Relaxed surfaces of LiAuGa (P63/mmc)

Miller indices refer to the conventional cell with roughly a = 4.4 Å, c = 5.7 Å. A slab's termination, or an adsorbate's site, needn't be the most stable one. Unless it was free, the lattice is the bulk crystal's, which may come from another functional.

A (0001) slab (12 Au, 12 Ga and 12 Li atoms), relaxed in r2SCAN:
36
Lattice="4.4417 0 0 0 7.6933 0 0 0 31.1547" pbc="T T F"
Li 0 0 7.294
Au 2.221 6.427 8.543
Ga 2.221 1.294 8.605
Au 0 2.538 8.631
Ga 0 5.106 8.584
Li 2.221 3.852 9.851
Li 0 7.692 10.016
Au 2.221 1.284 11.33
Au 0 5.131 11.336
Ga 2.221 6.41 11.335
Ga 0 2.567 11.408
Li 2.221 3.853 12.759
Li 0 7.681 12.787
Au 2.221 6.402 14.149
Ga 2.221 1.275 14.155
Au 0 2.562 14.178
Ga 0 5.125 14.186
Li 0 0.002 15.575
Li 2.221 3.845 15.579
Au 2.221 1.284 16.977
Ga 0 2.571 16.999
Au 0 5.138 17.006
Ga 2.221 6.414 16.969
Li 2.221 3.859 18.367
Li 0 7.687 18.395
Ga 2.221 1.279 19.747
Au 0 2.562 19.825
Ga 0 5.13 19.82
Au 2.221 6.409 19.819
Li 2.221 3.848 21.139
Li 0 7.688 21.303
Au 2.221 1.309 22.523
Ga 0 2.553 22.55
Au 0 5.113 22.612
Ga 2.221 6.434 22.571
Li 2.221 3.847 23.861

A (11-24) slab (18 Au, 18 Ga and 18 Li atoms), relaxed in r2SCAN:
54
Lattice="7.6933 0 0 0 10.5252 0 0 0 23.7487" pbc="T T F"
Li 0.081 0.052 7.086
Li 7.612 5.315 7.086
Ga 1.406 2.819 7.288
Ga 6.288 8.082 7.288
Au 6.601 2.612 7.409
Au 1.093 7.875 7.409
Li 3.955 3.435 8.166
Li 3.738 8.698 8.166
Au 2.552 0.805 8.32
Ga 5.07 0.827 8.303
Ga 2.623 6.09 8.303
Au 5.141 6.068 8.32
Au 1.335 4.228 9.523
Ga 6.42 4.221 9.536
Ga 1.273 9.483 9.536
Au 6.359 9.49 9.523
Li 0.006 1.49 9.58
Li 7.688 6.752 9.58
Ga 2.55 2.273 10.67
Au 5.118 2.281 10.689
Li 3.861 4.887 10.69
Au 2.576 7.544 10.689
Ga 5.144 7.536 10.67
Li 3.832 10.15 10.69
Au 1.275 0.396 11.874
Ga 6.403 0.396 11.874
Li 0 3.027 11.874
Ga 1.29 5.659 11.874
Au 6.419 5.659 11.874
Li 0 8.29 11.874
Li 3.832 1.168 13.059
Au 2.576 3.774 13.06
Ga 5.144 3.782 13.079
Li 3.861 6.43 13.059
Ga 2.55 9.045 13.079
Au 5.118 9.036 13.06
Ga 1.273 1.834 14.213
Au 6.359 1.827 14.226
Li 7.688 4.565 14.168
Au 1.335 7.09 14.226
Ga 6.42 7.097 14.213
Li 0.006 9.828 14.168
Ga 2.623 5.228 15.446
Au 5.141 5.25 15.429
Au 2.552 10.513 15.429
Ga 5.07 10.49 15.446
Li 3.738 2.62 15.583
Li 3.955 7.883 15.583
Au 1.093 3.443 16.34
Au 6.601 8.705 16.34
Ga 6.288 3.236 16.461
Ga 1.406 8.498 16.461
Li 0.081 0.74 16.662
Li 7.612 6.003 16.662

A (10-11) slab (20 Au, 20 Ga and 20 Li atoms), relaxed in r2SCAN:
60
Lattice="7.1829 0 0 -2.7466 8.4481 0 0 0 30.1138" pbc="T T F"
Li 4.311 8.413 7.251
Ga 4.957 1.667 7.617
Ga 3.604 5.797 7.613
Au 1.956 7.646 8.393
Au 3.358 3.432 8.465
Li 0.816 4.924 8.49
Li 2.306 0.766 8.711
Au -0.135 2.252 9.02
Au -1.538 6.553 9.011
Ga 5.551 4.145 9.917
Ga 4.24 8.385 10.084
Li 4.421 1.425 10.41
Li 2.991 5.658 10.38
Ga 1.944 2.978 10.52
Ga 0.581 7.19 10.48
Au 1.976 0.635 11.627
Au 0.553 4.862 11.594
Li -0.54 2.181 11.915
Li -1.911 6.367 11.908
Au 4.158 3.694 12.075
Au 2.767 7.905 12.121
Ga 4.16 1.364 13.197
Ga 2.764 5.565 13.179
Li 1.682 2.885 13.474
Li 0.313 7.105 13.476
Ga 0.593 0.189 13.736
Ga -0.818 4.405 13.703
Au 6.377 2.073 14.779
Au 5.015 6.298 14.791
Li 3.897 3.617 15.059
Li 2.545 7.819 15.054
Au 2.812 0.914 15.335
Au 1.427 5.138 15.323
Ga 1.413 2.798 16.378
Ga 0.077 7.03 16.411
Li 0.324 0.102 16.639
Li -1.054 4.331 16.638
Ga 5.029 1.624 16.917
Ga 3.678 5.871 16.934
Au 3.675 3.531 17.993
Au 2.284 7.741 18.038
Li 2.546 0.807 18.199
Li 1.171 5.069 18.206
Au 0.03 2.352 18.487
Au -1.294 6.574 18.52
Ga 0.062 0.009 19.593
Ga -1.321 4.246 19.633
Li 4.768 1.562 19.703
Li 3.451 5.777 19.734
Ga 2.202 3.05 20.03
Ga 0.891 7.29 20.197
Au 2.141 0.735 21.094
Au 0.797 4.883 21.102
Li -0.3 2.221 21.403
Li -1.556 6.512 21.624
Au 3.084 8.004 21.649
Au 4.486 3.789 21.721
Ga 4.231 1.32 22.497
Ga 2.838 5.638 22.501
Li 2.131 3.023 22.863

A (10-13) slab (28 Au, 28 Ga and 28 Li atoms), relaxed in r2SCAN:
84
Lattice="8.8834 0 0 2.2209 12.8466 0 0 0 26.0517" pbc="T T F"
Li 8.883 1.375 7.268
Ga 4.436 4.147 7.478
Ga 8.877 4.327 7.466
Au 2.165 3.114 7.949
Au 6.707 3.107 7.94
Li 2.238 6.049 7.906
Li 6.636 6.039 7.913
Au 2.212 8.915 8.391
Au 6.659 8.882 8.406
Ga 4.427 7.849 8.742
Ga 8.886 7.824 8.688
Li 4.445 10.738 8.693
Li 8.865 10.732 8.683
Ga 6.637 0.794 9.013
Ga 2.224 0.815 9.062
Au 2.213 12.451 9.445
Au 6.653 12.45 9.521
Li 4.439 2.401 9.675
Au 4.436 5.488 9.735
Li 8.877 2.491 9.757
Au 8.88 5.507 9.792
Ga 2.22 4.307 10.426
Ga 6.654 4.304 10.419
Li 2.218 7.189 10.545
Li 6.657 7.179 10.551
Ga 2.209 10.215 10.683
Ga 6.651 10.193 10.689
Au 8.878 8.99 11.249
Au 4.426 8.995 11.272
Li 4.443 11.903 11.313
Li 8.873 11.902 11.307
Au 2.215 1.982 11.545
Au 6.659 1.963 11.497
Ga 8.879 0.782 12.008
Ga 4.44 0.815 12.074
Li 4.44 3.746 12.171
Li 8.881 3.752 12.192
Ga 4.439 6.64 12.29
Ga 8.876 6.648 12.302
Au 2.222 5.5 12.898
Au 6.654 5.496 12.906
Li 2.221 8.416 13.026
Li 6.663 8.416 13.026
Au 6.671 11.336 13.146
Au 2.22 11.333 13.154
Ga 4.449 10.185 13.75
Ga 8.887 10.192 13.762
Li 2.223 0.233 13.86
Li 6.665 0.24 13.881
Ga 2.225 3.204 14.044
Ga 6.664 3.171 13.978
Au 8.889 2.004 14.507
Au 4.445 2.022 14.555
Li 4.452 4.93 14.745
Li 8.883 4.93 14.739
Au 4.447 7.842 14.803
Au 8.899 7.837 14.78
Ga 2.233 6.617 15.369
Ga 6.674 6.639 15.363
Li 2.224 9.643 15.507
Li 6.668 9.654 15.5
Ga 2.222 12.525 15.626
Ga 6.671 12.528 15.633
Li 2.227 1.495 16.295
Au 4.445 11.326 16.26
Au 8.889 11.345 16.316
Li 6.666 1.585 16.377
Au 6.673 4.382 16.531
Au 2.229 4.381 16.607
Ga 4.467 3.192 17.038
Ga 8.88 3.171 16.99
Ga 8.898 8.983 17.31
Li 4.46 6.1 17.369
Li 8.88 6.094 17.358
Ga 4.439 9.008 17.363
Au 6.666 7.95 17.646
Au 2.23 7.917 17.661
Au 4.398 0.879 18.112
Au 8.939 0.872 18.102
Li 2.204 10.784 18.145
Li 6.689 10.794 18.139
Ga 4.448 12.505 18.586
Ga 8.889 12.685 18.574
Li 2.221 2.611 18.784

A (10-14) slab (32 Au, 32 Ga and 32 Li atoms), relaxed in r2SCAN:
96
Lattice="8.8834 0 0 0 16.3893 0 0 0 24.819" pbc="T T F"
Li 0 0.073 7.276
Li 0 8.293 7.277
Ga 4.442 11.014 7.679
Ga 0 11.186 7.73
Au 0 2.828 7.797
Au 4.442 2.937 7.823
Ga 2.253 1.74 8.076
Ga 6.63 1.74 8.076
Au 2.176 9.955 8.117
Au 6.707 9.955 8.117
Li 2.211 4.674 8.306
Li 6.672 4.674 8.306
Li 2.238 12.887 8.364
Li 6.646 12.887 8.364
Ga 2.235 7.559 9.012
Ga 6.648 7.559 9.012
Au 2.196 15.724 8.957
Au 6.687 15.724 8.957
Au 0 6.315 9.264
Au 4.442 6.296 9.306
Ga 0 14.535 9.404
Ga 4.442 14.588 9.387
Li 4.442 0.93 9.699
Li 4.442 9.077 9.748
Li 0 0.978 9.86
Li 0 9.142 9.866
Au 4.442 12.112 10.084
Ga 0 3.93 10.19
Ga 4.442 3.924 10.229
Au 0 12.099 10.18
Au 2.215 2.67 10.683
Au 6.668 2.67 10.683
Ga 2.234 10.873 10.682
Ga 6.649 10.873 10.682
Li 2.215 5.567 11.05
Li 6.668 5.567 11.05
Li 2.231 13.769 11.077
Li 6.652 13.769 11.077
Ga 2.228 0.264 11.563
Ga 6.655 0.264 11.563
Au 2.22 8.452 11.581
Au 6.663 8.452 11.581
Ga 0 7.266 12.013
Ga 4.442 7.251 11.989
Au 0 15.44 11.982
Au 4.442 15.432 12.007
Li 4.442 1.929 12.38
Li 0 1.959 12.439
Li 4.442 10.127 12.381
Li 0 10.151 12.438
Au 0 4.846 12.812
Au 4.442 4.837 12.837
Ga 0 13.027 12.83
Ga 4.442 13.012 12.806
Au 2.222 11.826 13.238
Au 6.662 11.826 13.238
Ga 2.214 3.625 13.256
Ga 6.67 3.625 13.256
Li 2.211 6.509 13.742
Li 6.673 6.509 13.742
Li 2.227 14.711 13.769
Li 6.657 14.711 13.769
Au 2.226 1.218 14.136
Au 6.657 1.218 14.136
Ga 2.208 9.405 14.137
Ga 6.676 9.405 14.137
Au 4.442 8.179 14.639
Ga 4.442 16.348 14.629
Ga 0 16.354 14.59
Au 0 8.166 14.735
Li 4.442 2.911 14.959
Li 4.442 11.136 14.953
Li 0 2.958 15.12
Li 0 11.201 15.071
Ga 0 5.69 15.432
Ga 4.442 5.743 15.415
Au 0 13.982 15.513
Au 4.442 13.963 15.556
Ga 2.206 12.719 15.807
Ga 6.677 12.719 15.807
Au 2.246 4.554 15.862
Au 6.638 4.554 15.862
Li 2.204 7.391 16.455
Li 6.679 7.391 16.455
Li 2.231 15.603 16.513
Li 6.653 15.603 16.513
Ga 2.188 2.149 16.743
Ga 6.695 2.149 16.743
Au 2.265 10.323 16.702
Au 6.618 10.323 16.702
Au 0 0.951 16.996
Au 4.442 1.061 17.022
Ga 4.442 9.092 17.089
Ga 0 9.264 17.14
Li 4.442 3.815 17.543
Li 4.442 11.985 17.542

A (10-13) slab (14 Au, 14 Ga and 14 Li atoms), relaxed in r2SCAN with the first 15 atoms held:
42
Lattice="4.4417 0 0 2.2209 12.8466 0 0 0 25.9109" pbc="T T F"
Au 2.221 5.493 11.054
Li 2.221 8.416 11.195
Au 2.221 11.34 11.336
Ga 4.442 10.188 11.899
Li 2.221 0.265 12.04
Ga 2.221 3.189 12.181
Au 4.442 2.037 12.744
Li 4.442 4.961 12.885
Au 4.442 7.885 13.026
Ga 2.221 6.733 13.589
Li 2.221 9.656 13.73
Ga 2.221 12.58 13.871
Au 4.442 11.428 14.434
Li 2.221 1.505 14.575
Au 2.221 4.429 14.716
Ga 2.229 0.745 7.302
Li 4.444 2.568 7.762
Au 2.229 12.509 7.844
Au 4.445 5.434 8.279
Ga 2.224 4.345 8.519
Li 2.222 7.265 8.523
Ga 2.222 10.168 8.872
Au 4.443 8.958 9.347
Li 4.445 11.78 9.507
Au 2.221 2.028 9.615
Ga 4.442 0.84 10.285
Li 4.444 3.704 10.403
Ga 4.441 6.728 10.561
Ga 4.443 3.189 15.211
Li 4.441 6.205 15.363
Ga 4.444 9.091 15.499
Au 2.224 7.886 16.132
Li 2.22 10.92 16.144
Au 4.441 0.956 16.441
Ga 4.441 12.602 16.868
Li 2.22 2.658 17.217
Ga 2.22 5.57 17.24
Au 4.441 4.489 17.508
Li 4.44 7.366 18.003
Au 4.436 10.318 18.016
Ga 2.216 9.149 18.403
Li 2.218 12.054 18.617
